Relaxed structures from a DFT study of a regular Ge-Ge bond near the interface of nitrided GeO2 on Ge(001)

They can include metastable forms and reference structures, such as a clean host or a free molecule. Learned potentials proposed many of the starting structures, and made any amorphous part.

A reaction's end (FGe125H5N8O56), relaxed in r2SCAN:
195
Lattice="11.3532 0 0 0 11.3532 0 0.4159 -0.037 28.0251" pbc="T T T"
O 5.546 0.157 0.18
O 5.663 5.453 0.196
O 0.117 6.197 0.216
Ge 6.961 6.556 0.735
Ge 4.537 10.132 0.744
Ge 1.172 0.951 0.817
Ge 10.646 10.601 0.919
Ge 4.451 4.41 0.984
Ge 1.489 7.093 1.043
Ge 9.832 4.095 1.085
Ge 7.492 1.714 1.19
H 8.666 2.859 1.511
Ge 5.893 8.493 2.007
Ge 0.223 2.781 2.181
Ge 0.15 8.712 2.25
Ge 2.941 11.305 2.227
Ge 8.83 0.044 2.335
Ge 5.755 2.869 2.398
Ge 2.95 5.693 2.383
Ge 8.554 5.686 2.393
Ge 4.449 7.19 3.628
Ge 10.074 7.187 3.627
Ge 7.306 9.88 3.555
Ge 4.342 1.371 3.688
Ge 1.56 4.2 3.696
Ge 10.14 1.506 3.771
Ge 7.187 4.272 3.834
Ge 1.611 9.938 3.769
Ge 0.128 5.686 5.039
Ge 5.853 11.301 5.014
Ge 0.19 0.041 5.144
Ge 2.966 2.805 5.139
Ge 5.791 5.759 5.141
Ge 3.038 8.522 5.132
Ge 8.666 8.539 5.101
Ge 8.672 2.867 5.176
Ge 7.247 1.376 6.495
Ge 4.387 4.274 6.517
Ge 10.092 4.308 6.543
Ge 1.587 7.062 6.488
Ge 7.248 7.141 6.545
Ge 4.454 9.941 6.528
Ge 10.101 9.958 6.519
Ge 1.571 1.424 6.596
Ge 3.02 -0.009 7.945
Ge 8.675 0.003 7.948
Ge 5.827 2.829 7.891
Ge 8.672 5.717 7.94
Ge 0.175 8.502 7.897
Ge 0.143 2.866 7.971
Ge 2.978 5.665 7.96
Ge 5.836 8.531 7.981
Ge 4.422 1.42 9.339
Ge 7.241 4.269 9.304
Ge 10.111 7.117 9.347
Ge 1.607 9.89 9.342
Ge 10.073 1.437 9.392
Ge 1.573 4.254 9.394
Ge 4.406 7.088 9.391
Ge 7.272 9.943 9.376
Ge 0.177 11.306 10.734
Ge 5.839 0.014 10.754
Ge 3.006 2.81 10.772
Ge 8.627 2.9 10.769
Ge 5.846 5.648 10.775
Ge 0.164 5.704 10.773
Ge 2.996 8.501 10.836
Ge 8.69 8.513 10.771
Ge 1.608 1.338 12.16
Ge 7.183 1.484 12.167
Ge 4.428 4.215 12.192
Ge 10.056 4.336 12.177
Ge 7.282 7.081 12.184
Ge 4.476 9.938 12.21
Ge 10.122 9.903 12.185
Ge 1.563 7.065 12.26
Ge 8.664 0.064 13.444
Ge 11.462 2.792 13.42
Ge 3.071 -0.018 13.648
Ge 3.027 5.597 13.61
Ge 5.898 8.49 13.619
Ge 5.761 2.807 13.711
Ge 8.685 5.76 13.699
Ge 11.466 8.461 13.693
Ge 10.04 1.455 14.871
Ge 1.513 4.092 14.86
Ge 7.348 10.029 14.916
Ge 7.277 4.233 15.012
Ge 4.462 7.045 15.005
Ge 1.636 9.885 14.995
Ge 4.373 1.369 15.254
Ge 9.983 7.207 15.305
Ge 11.555 0.081 16.161
Ge 0.329 5.687 16.245
Ge 2.754 8.131 16.35
Ge 8.716 2.85 16.364
Ge 6.018 5.782 16.414
Ge 2.513 2.542 16.512
Ge 9.04 9.264 16.524
Ge 5.962 11.264 16.503
O 1.69 6.751 16.554
O 7.23 7.011 16.913
N 1.21 1.327 17.194
H 9.65 3.694 17.224
N 10.449 10.309 17.193
O 4.933 10.15 17.442
Ge 7.229 1.567 17.796
O 11.526 4.759 17.781
O 5.693 2.455 18.05
N 2.954 3.616 18.003
O 5.387 5.244 17.981
O 3.158 8.218 18.062
N 8.062 9.379 18.123
Ge 7.311 7.763 18.516
Ge 4.69 3.766 18.605
Ge 4.533 9.018 18.723
Ge 1.54 0.646 18.844
Ge 1.547 4.449 18.849
Ge 11.099 9.616 18.79
O 1.377 10.247 18.801
O 11.214 7.873 18.87
O 5.717 7.833 19.181
O 3.203 0.956 19.266
N 8.175 1.101 19.351
O 8.369 6.83 19.503
Ge 8.416 10.592 19.52
O 1.887 5.987 19.596
O 8.54 4 19.805
O 0.404 0.945 20.131
O 10.03 10.17 20.074
O 0.968 3.573 20.234
Ge 0.488 6.871 20.176
O 4.136 9.712 20.262
O 4.813 3.785 20.353
Ge 3.905 0.026 20.582
Ge 8.442 2.434 20.646
Ge 8.862 5.564 20.566
O 7.204 10.027 20.627
O 5.4 0.872 20.835
O 10.575 5.831 20.818
Ge 11.618 2.319 21.187
Ge 5.387 2.524 21.434
O 1.151 7.858 21.442
O 9.918 2.387 21.611
O 7.098 2.679 21.793
O 2.861 0.109 21.964
O 8.002 5.61 22.093
Ge 7.281 9.881 22.367
O 8.225 8.409 22.595
O 1.208 2.26 22.674
O 4.193 2.578 22.735
H 5.889 9.925 22.946
Ge 2.78 1.538 22.974
O 5.743 7.283 23.001
O 8.298 11.183 22.98
Ge 7.467 6.934 23.116
Ge 1.524 7.447 23.092
O 1.609 5.673 23.317
O 3.095 8.095 23.521
O 11.576 8.307 23.895
Ge 4.502 7.301 24.221
H 8.137 3.805 24.469
O 2.963 0.891 24.574
O 4.192 5.614 24.583
Ge 8.581 -0.033 24.708
Ge 2.52 5.146 24.753
O 7.746 6.625 24.778
O 9.32 1.493 24.996
Ge 11.079 9.356 25.194
O 9.39 9.822 25.204
O 0.453 10.96 25.185
O 2.573 3.469 25.254
N 8.361 3.961 25.444
O 10.427 6.005 25.534
O 6.959 11.27 25.462
O 4.919 8.155 25.704
Ge 2.031 0.024 25.773
Ge 8.722 5.661 25.88
O 1.87 6.265 25.925
O 5.025 1.927 26.109
O 2.649 9.779 26.087
Ge 9.153 2.613 26.415
Ge 3.434 2.559 26.537
Ge 11.645 6.661 26.555
O 11.429 8.409 26.642
Ge 6.386 1.002 26.712
Ge 3.897 8.892 26.938
N 2.28 1.225 27.127
F 10.474 1.693 27.292
O 8.406 6.626 27.339
N 7.754 1.938 27.429
O 9.812 4.082 27.431
H 10.423 10.265 27.607
O 3.693 3.703 27.847
O 3.12 7.649 27.925

A reaction's end (FGe125H5N8O56), relaxed in r2SCAN:
195
Lattice="11.3532 0 0 0 11.3532 0 0.4159 -0.037 28.0251" pbc="T T T"
O 5.688 5.404 0.177
O 0.153 6.194 0.184
O 5.925 11.125 0.189
Ge 1.14 0.936 0.834
Ge 6.956 6.495 0.807
Ge 4.622 10.048 0.772
Ge 10.637 10.57 0.949
Ge 4.466 4.358 0.963
Ge 1.519 7.074 1.001
Ge 9.539 3.576 1.091
Ge 7.693 1.934 1.205
Ge 5.872 8.4 2.077
Ge 0.149 2.709 2.229
Ge 0.177 8.674 2.237
Ge 2.992 11.301 2.168
Ge 8.778 0.049 2.297
Ge 8.627 5.521 2.291
Ge 5.801 2.844 2.387
Ge 2.944 5.641 2.353
Ge 7.306 9.847 3.535
Ge 10.08 7.104 3.557
Ge 4.368 1.351 3.663
Ge 1.535 4.16 3.665
Ge 4.43 7.104 3.657
Ge 1.647 9.925 3.729
Ge 10.127 1.406 3.814
Ge 7.207 4.255 3.834
Ge 0.13 5.653 5.021
Ge 8.679 8.479 5.048
Ge 5.856 11.264 5.002
Ge 2.966 2.775 5.103
Ge 3.035 8.489 5.12
Ge 8.67 2.819 5.176
Ge 5.806 5.714 5.159
Ge 0.208 11.328 5.154
Ge 7.242 1.341 6.492
Ge 4.385 4.227 6.508
Ge 10.092 4.274 6.528
Ge 1.581 7.032 6.477
Ge 7.26 7.12 6.535
Ge 4.455 9.91 6.516
Ge 10.109 9.886 6.502
Ge 1.58 1.395 6.58
Ge 5.823 2.79 7.891
Ge 2.982 5.637 7.944
Ge 8.678 5.689 7.93
Ge 0.175 8.459 7.902
Ge 3.024 11.317 7.936
Ge 8.682 11.312 7.924
Ge 0.15 2.84 7.956
Ge 5.843 8.509 7.97
Ge 4.42 1.39 9.342
Ge 7.24 4.244 9.293
Ge 1.606 9.865 9.333
Ge 10.076 1.407 9.371
Ge 1.575 4.23 9.383
Ge 4.409 7.065 9.378
Ge 10.111 7.083 9.351
Ge 7.276 9.922 9.368
Ge 0.178 11.286 10.726
Ge 5.845 -0.007 10.753
Ge 3.006 2.79 10.767
Ge 8.631 2.875 10.753
Ge 5.848 5.63 10.766
Ge 0.17 5.678 10.774
Ge 3.001 8.48 10.827
Ge 8.69 8.492 10.764
Ge 1.606 1.321 12.154
Ge 7.186 1.47 12.161
Ge 4.427 4.202 12.185
Ge 10.056 4.315 12.17
Ge 7.281 7.067 12.179
Ge 4.476 9.92 12.206
Ge 10.12 9.887 12.178
Ge 1.568 7.048 12.257
Ge 8.665 0.051 13.441
Ge 11.464 2.778 13.417
Ge 3.034 5.587 13.614
Ge 5.898 8.477 13.618
Ge 3.071 11.323 13.643
Ge 5.763 2.802 13.702
Ge 8.69 5.752 13.691
Ge 11.465 8.449 13.686
Ge 10.04 1.446 14.868
Ge 1.512 4.084 14.859
Ge 7.344 10.022 14.917
Ge 7.273 4.238 15.003
Ge 4.467 7.041 15.017
Ge 1.63 9.877 14.989
Ge 4.373 1.368 15.243
Ge 9.986 7.2 15.305
Ge 11.555 0.078 16.16
Ge 0.33 5.676 16.248
Ge 8.717 2.857 16.349
Ge 2.744 8.125 16.348
Ge 6.03 5.784 16.427
Ge 2.515 2.539 16.511
Ge 9.038 9.264 16.526
Ge 5.961 11.275 16.497
O 1.691 6.739 16.57
O 7.262 6.986 16.955
N 1.214 1.321 17.194
H 9.648 3.697 17.216
N 10.444 10.315 17.198
O 4.912 10.201 17.461
Ge 7.225 1.589 17.782
O 11.524 4.747 17.788
N 2.954 3.619 18.002
O 5.39 5.247 17.991
O 5.682 2.453 18.062
O 3.132 8.254 18.062
N 8.05 9.4 18.125
Ge 7.297 7.789 18.532
Ge 4.686 3.771 18.61
Ge 4.506 9.055 18.724
Ge 11.087 9.628 18.797
O 1.36 10.265 18.844
Ge 1.516 0.665 18.858
Ge 1.551 4.45 18.852
O 11.189 7.883 18.867
O 5.691 7.867 19.169
O 3.165 0.991 19.317
N 8.181 1.143 19.34
Ge 8.414 10.631 19.504
O 1.882 6.002 19.577
O 8.314 6.919 19.619
O 8.482 4.058 19.829
O 0.343 0.995 20.109
O 10.014 10.185 20.078
Ge 0.481 6.876 20.159
O 1.021 3.594 20.275
O 4.113 9.735 20.272
O 4.811 3.804 20.358
Ge 3.875 0.043 20.615
Ge 8.418 2.472 20.643
Ge 8.846 5.604 20.597
O 7.19 10.128 20.63
O 10.57 5.828 20.802
O 5.373 0.887 20.866
Ge 11.605 2.35 21.193
O 1.138 7.859 21.43
Ge 5.361 2.543 21.451
O 9.9 2.465 21.609
O 7.079 2.698 21.804
O 2.842 0.114 22.006
O 8.044 5.685 22.171
Ge 7.305 10.018 22.366
O 8.231 8.528 22.561
O 1.164 2.245 22.698
O 4.144 2.605 22.729
Ge 2.751 1.552 23.008
O 5.73 7.39 22.981
H 5.937 10.074 22.994
O 8.368 11.298 22.984
Ge 7.454 7.069 23.077
Ge 1.512 7.417 23.072
O 1.679 5.647 23.263
O 3.043 8.148 23.517
O 11.511 8.2 23.883
Ge 4.476 7.392 24.201
H 8.336 4.051 24.372
O 2.954 0.902 24.613
O 4.227 5.7 24.574
Ge 8.614 0.017 24.72
Ge 2.582 5.133 24.721
O 7.782 6.874 24.765
Ge 11.067 9.322 25.145
O 0.471 10.905 25.066
O 9.454 1.501 25.16
O 2.669 3.451 25.198
O 9.39 9.856 25.186
F 5.785 3.223 25.257
H 6.619 3.74 25.337
O 6.98 0.022 25.401
N 8.141 4.135 25.373
O 10.401 5.856 25.604
O 4.895 8.289 25.65
Ge 1.975 0.044 25.799
Ge 8.662 5.847 25.843
O 1.845 6.251 25.843
Ge 8.889 2.724 26.304
O 2.57 9.829 26.261
Ge 11.65 6.622 26.539
Ge 3.381 2.49 26.558
O 11.345 8.358 26.592
O 4.688 1.277 26.681
Ge 6.374 0.847 26.832
Ge 3.895 8.916 26.968
N 1.978 1.349 27.083
O 10.132 3.472 27.307
N 7.663 1.979 27.416
O 8.411 6.597 27.391
H 10.484 10.28 27.588
O 3.743 3.715 27.758
O 3.139 7.585 27.847

A reaction's end (FGe125H5N8O56), relaxed in r2SCAN:
195
Lattice="11.3532 0 0 0 11.3532 0 0.4159 -0.037 28.0251" pbc="T T T"
O 5.54 0.081 0.184
O 5.453 5.605 0.242
O 0.211 6.215 0.351
Ge 6.878 6.587 0.68
Ge 9.726 3.888 0.821
Ge 4.505 10.102 0.819
Ge 1.165 0.963 0.87
Ge 4.382 4.425 1.01
Ge 10.654 10.606 0.959
Ge 1.554 7.128 1.143
Ge 7.428 1.657 1.16
H 8.608 2.786 1.519
Ge 5.879 8.476 2.048
Ge 0.171 2.812 2.158
Ge 8.627 5.681 2.193
Ge 8.803 0.036 2.347
Ge 0.176 8.74 2.298
Ge 2.933 11.322 2.262
Ge 5.745 2.894 2.369
Ge 2.942 5.683 2.476
Ge 10.064 7.17 3.583
Ge 7.281 9.88 3.572
Ge 4.342 1.405 3.691
Ge 1.505 4.19 3.715
Ge 7.236 4.322 3.729
Ge 4.449 7.194 3.672
Ge 10.131 1.517 3.762
Ge 1.611 9.975 3.816
Ge 0.102 5.699 5.043
Ge 5.844 11.323 5.02
Ge 2.949 2.82 5.142
Ge 8.66 2.899 5.136
Ge 5.828 5.758 5.117
Ge 8.662 8.527 5.081
Ge 0.169 0.066 5.162
Ge 3.031 8.532 5.157
Ge 7.244 1.409 6.478
Ge 4.397 4.286 6.496
Ge 10.069 4.319 6.539
Ge 1.569 7.073 6.492
Ge 7.251 7.145 6.543
Ge 4.449 9.961 6.535
Ge 10.09 9.956 6.511
Ge 1.561 1.441 6.606
Ge 8.666 0.02 7.929
Ge 5.819 2.842 7.887
Ge 2.982 5.678 7.945
Ge 8.663 5.727 7.946
Ge 0.163 8.514 7.901
Ge 3.008 0.004 7.951
Ge 0.131 2.887 7.969
Ge 5.835 8.543 7.974
Ge 4.414 1.435 9.337
Ge 7.228 4.283 9.305
Ge 10.099 7.13 9.349
Ge 1.595 9.904 9.344
Ge 10.065 1.449 9.384
Ge 1.57 4.272 9.384
Ge 4.399 7.105 9.385
Ge 7.267 9.963 9.366
Ge 5.831 0.028 10.749
Ge 0.167 11.323 10.735
Ge 2.996 2.825 10.766
Ge 8.618 2.911 10.763
Ge 5.835 5.665 10.773
Ge 11.511 5.72 10.766
Ge 2.988 8.515 10.832
Ge 8.682 8.534 10.767
Ge 1.6 1.356 12.159
Ge 7.174 1.5 12.163
Ge 4.416 4.229 12.187
Ge 10.049 4.35 12.17
Ge 7.271 7.103 12.178
Ge 10.114 9.92 12.186
Ge 4.469 9.954 12.207
Ge 1.55 7.082 12.252
Ge 8.653 0.081 13.441
Ge 11.453 2.81 13.422
Ge 3.065 -0.001 13.645
Ge 3.006 5.609 13.595
Ge 5.885 8.504 13.619
Ge 5.752 2.824 13.707
Ge 8.676 5.78 13.687
Ge 11.462 8.479 13.693
Ge 10.029 1.471 14.87
Ge 1.504 4.112 14.865
Ge 7.341 10.043 14.913
Ge 7.265 4.259 15.001
Ge 4.433 7.053 14.987
Ge 1.635 9.904 14.998
Ge 4.368 1.384 15.254
Ge 9.979 7.218 15.298
Ge 11.551 0.101 16.158
Ge 0.324 5.707 16.252
Ge 8.71 2.883 16.351
Ge 5.983 5.797 16.397
Ge 2.752 8.146 16.356
Ge 2.51 2.563 16.514
Ge 9.046 9.279 16.509
Ge 5.964 11.284 16.505
O 1.663 6.791 16.585
O 7.143 7.089 16.856
N 1.206 1.345 17.193
H 9.645 3.726 17.207
N 10.452 10.321 17.19
O 4.949 10.181 17.473
Ge 7.225 1.603 17.782
O 11.518 4.779 17.788
N 2.944 3.633 18.013
O 5.384 5.263 17.982
O 5.687 2.475 18.073
O 3.198 8.213 18.06
N 8.068 9.392 18.106
Ge 7.31 7.776 18.479
Ge 4.681 3.789 18.615
Ge 4.555 9.03 18.737
Ge 1.539 0.662 18.84
Ge 11.097 9.635 18.792
O 1.377 10.263 18.802
Ge 1.535 4.464 18.859
O 11.228 7.897 18.901
O 5.752 7.863 19.227
O 3.198 0.974 19.271
N 8.189 1.129 19.321
O 8.419 6.761 19.323
Ge 8.413 10.621 19.484
O 1.883 5.997 19.614
O 8.574 3.991 19.774
O 0.399 0.96 20.125
O 10.015 10.191 20.067
O 0.931 3.601 20.244
Ge 0.495 6.892 20.204
O 4.123 9.721 20.269
O 4.784 3.8 20.367
Ge 8.863 5.576 20.497
Ge 3.895 0.037 20.584
Ge 8.44 2.442 20.632
O 7.156 10.121 20.571
O 5.385 0.887 20.849
O 10.555 5.879 20.842
Ge 11.607 2.326 21.19
Ge 5.372 2.539 21.442
O 1.177 7.854 21.482
O 9.905 2.383 21.619
O 7.091 2.7 21.773
O 2.849 0.11 21.965
O 7.907 5.654 21.96
Ge 7.24 9.925 22.301
O 8.202 8.459 22.419
O 1.198 2.26 22.677
O 4.183 2.569 22.757
H 5.856 9.908 22.899
Ge 2.765 1.529 22.989
O 8.254 11.219 22.957
Ge 7.598 6.973 23.076
Ge 1.561 7.416 23.123
O 5.871 7.214 23.247
O 1.647 5.64 23.321
O 3.148 8.051 23.54
O 11.59 8.222 23.953
Ge 4.521 7.28 24.333
H 8.295 3.952 24.366
O 8.496 6.723 24.516
O 2.911 0.849 24.582
O 4.171 5.607 24.715
Ge 8.536 11.303 24.685
Ge 2.496 5.122 24.796
O 9.349 1.44 25.071
O 9.347 9.801 25.14
Ge 11.026 9.299 25.202
O 0.409 10.9 25.24
O 2.548 3.441 25.27
N 8.18 4.038 25.373
O 6.894 11.246 25.388
Ge 1.996 -0.011 25.802
O 4.923 8.189 25.777
Ge 8.603 5.719 25.949
O 1.771 6.265 25.899
O 2.61 9.746 26.141
O 4.969 1.88 26.151
O 10.348 5.588 26.223
Ge 8.926 2.664 26.301
Ge 3.382 2.537 26.574
Ge 6.316 0.906 26.698
Ge 11.631 6.617 26.71
O 11.243 8.328 26.661
Ge 3.875 8.888 27.008
N 2.224 1.205 27.146
O 7.924 6.892 27.091
O 10.37 2.918 27.324
N 7.743 1.772 27.374
H 10.47 10.305 27.618
F 8.39 4.409 27.844
O 3.634 3.691 27.871
O 3.092 7.59 27.898

A reaction's end (FGe125H5N8O56), relaxed in HSE06:
195
Lattice="11.3532 0 0 0 11.3532 0 0.4159 -0.037 28.0251" pbc="T T T"
O 5.504 0.039 0.164
O 5.664 5.483 0.244
O 0.102 6.286 0.223
Ge 6.929 6.596 0.837
Ge 4.524 10.042 0.796
Ge 1.212 0.886 0.862
Ge 4.483 4.393 1.021
Ge 10.69 10.524 1.018
Ge 9.519 3.586 1.071
Ge 1.501 7.08 1.052
Ge 7.7 1.909 1.185
Ge 5.876 8.465 2.116
Ge 0.163 2.706 2.186
Ge 8.811 0.049 2.307
Ge 8.621 5.553 2.261
Ge 0.197 8.661 2.338
Ge 2.974 11.263 2.272
Ge 5.824 2.842 2.39
Ge 2.945 5.657 2.393
Ge 10.085 7.084 3.588
Ge 7.327 9.877 3.568
Ge 4.393 1.35 3.68
Ge 1.531 4.151 3.667
Ge 4.426 7.144 3.679
Ge 10.143 1.43 3.806
Ge 7.225 4.265 3.82
Ge 1.643 9.913 3.826
Ge 0.134 5.637 5.041
Ge 5.876 11.279 5.031
Ge 2.973 2.773 5.105
Ge 5.817 5.729 5.147
Ge 8.685 8.476 5.063
Ge 0.199 -0.003 5.182
Ge 8.687 2.84 5.174
Ge 3.053 8.491 5.182
Ge 7.262 1.359 6.501
Ge 4.393 4.239 6.498
Ge 10.102 4.273 6.549
Ge 1.585 7.024 6.496
Ge 7.262 7.122 6.545
Ge 4.478 9.922 6.546
Ge 10.106 9.895 6.516
Ge 1.59 1.405 6.595
Ge 5.832 2.805 7.887
Ge 8.685 5.695 7.937
Ge 0.181 8.465 7.906
Ge 3.033 11.325 7.948
Ge 8.689 11.323 7.936
Ge 0.16 2.843 7.972
Ge 2.993 5.635 7.952
Ge 5.857 8.512 7.989
Ge 4.431 1.404 9.341
Ge 7.245 4.252 9.295
Ge 1.614 9.87 9.336
Ge 10.086 1.41 9.382
Ge 1.586 4.235 9.392
Ge 4.415 7.068 9.383
Ge 10.116 7.092 9.353
Ge 7.287 9.931 9.378
Ge 0.188 11.289 10.729
Ge 5.851 0.003 10.752
Ge 3.016 2.795 10.769
Ge 8.636 2.882 10.755
Ge 5.856 5.634 10.768
Ge 0.176 5.686 10.772
Ge 3.006 8.485 10.827
Ge 8.702 8.501 10.768
Ge 1.616 1.327 12.152
Ge 7.191 1.479 12.162
Ge 4.437 4.203 12.182
Ge 10.059 4.323 12.166
Ge 7.287 7.076 12.173
Ge 4.482 9.929 12.199
Ge 10.132 9.893 12.18
Ge 1.573 7.054 12.253
Ge 8.674 0.058 13.434
Ge 11.469 2.783 13.409
Ge 3.041 5.589 13.599
Ge 5.905 8.489 13.605
Ge 3.081 11.332 13.635
Ge 5.766 2.803 13.704
Ge 8.691 5.757 13.681
Ge 11.474 8.453 13.681
Ge 1.521 4.09 14.846
Ge 10.048 1.45 14.862
Ge 7.348 10.032 14.905
Ge 7.278 4.242 14.995
Ge 4.474 7.045 14.988
Ge 1.645 9.883 14.975
Ge 4.372 1.371 15.245
Ge 9.986 7.205 15.284
Ge 11.562 0.073 16.148
Ge 0.34 5.695 16.219
Ge 8.726 2.864 16.339
Ge 2.763 8.133 16.324
Ge 6.026 5.792 16.403
Ge 2.506 2.538 16.504
O 1.679 6.777 16.531
Ge 9.044 9.261 16.501
Ge 5.97 11.279 16.491
O 7.241 7.002 16.925
N 1.223 1.307 17.179
H 9.653 3.707 17.208
N 10.457 10.294 17.164
O 4.969 10.178 17.462
O 11.532 4.761 17.743
Ge 7.227 1.603 17.768
O 5.339 5.252 17.939
O 5.696 2.486 18.027
N 2.935 3.598 18.006
O 3.176 8.244 18.027
N 8.081 9.386 18.108
Ge 7.321 7.781 18.508
Ge 4.673 3.776 18.584
Ge 4.538 9.035 18.711
Ge 1.547 0.635 18.827
Ge 1.527 4.445 18.831
Ge 11.087 9.624 18.768
O 1.36 10.246 18.784
O 11.195 7.889 18.887
O 5.729 7.863 19.166
O 3.198 0.939 19.27
N 8.184 1.148 19.312
O 8.346 6.852 19.525
Ge 8.419 10.64 19.468
O 1.862 5.982 19.571
O 8.559 4.045 19.846
O 10.023 10.219 20.032
O 0.446 0.951 20.132
O 0.892 3.598 20.206
Ge 0.49 6.884 20.169
O 4.134 9.722 20.248
O 4.803 3.79 20.328
Ge 3.904 0.027 20.585
Ge 8.448 2.458 20.63
Ge 8.864 5.608 20.592
O 7.188 10.144 20.581
O 5.381 0.895 20.833
O 10.567 5.887 20.844
Ge 11.625 2.32 21.175
Ge 5.382 2.545 21.414
O 1.188 7.847 21.428
O 9.924 2.359 21.584
O 7.09 2.699 21.753
O 2.893 0.11 21.986
O 8.007 5.711 22.12
Ge 7.252 10.015 22.313
O 8.173 8.532 22.494
O 1.237 2.268 22.645
O 4.195 2.593 22.718
H 5.865 10.027 22.907
Ge 2.797 1.542 22.979
O 5.712 7.306 23.009
O 8.258 11.31 22.961
Ge 7.449 7.07 23.059
Ge 1.507 7.433 23.08
O 1.629 5.665 23.301
O 3.054 8.101 23.552
O 11.516 8.26 23.854
Ge 4.473 7.33 24.23
O 2.992 0.932 24.591
O 4.166 5.649 24.615
Ge 8.545 0.097 24.678
O 7.827 6.999 24.738
Ge 2.502 5.144 24.76
O 9.178 1.706 24.983
O 0.577 10.934 25.035
Ge 11.087 9.405 25.099
O 9.444 10.011 25.139
O 2.585 3.489 25.307
H 6.972 4.266 25.441
O 6.954 11.295 25.444
N 7.953 4.336 25.676
O 4.91 8.169 25.705
Ge 2.081 0.025 25.78
O 10.3 5.881 25.771
Ge 8.563 6.002 25.932
O 1.763 6.26 25.866
O 5.046 1.938 26.144
O 2.684 9.792 26.136
Ge 8.724 2.833 26.267
O 11.334 8.425 26.537
Ge 3.445 2.552 26.574
Ge 11.598 6.692 26.577
Ge 6.331 0.915 26.762
Ge 3.894 8.851 26.973
F 10.916 1.15 27.166
N 2.334 1.192 27.162
H 10.784 2.123 27.153
O 10.125 3.406 27.242
N 7.696 1.889 27.409
O 8.257 6.917 27.395
H 10.529 10.061 27.714
O 3.74 3.693 27.868
O 3.075 7.582 27.861
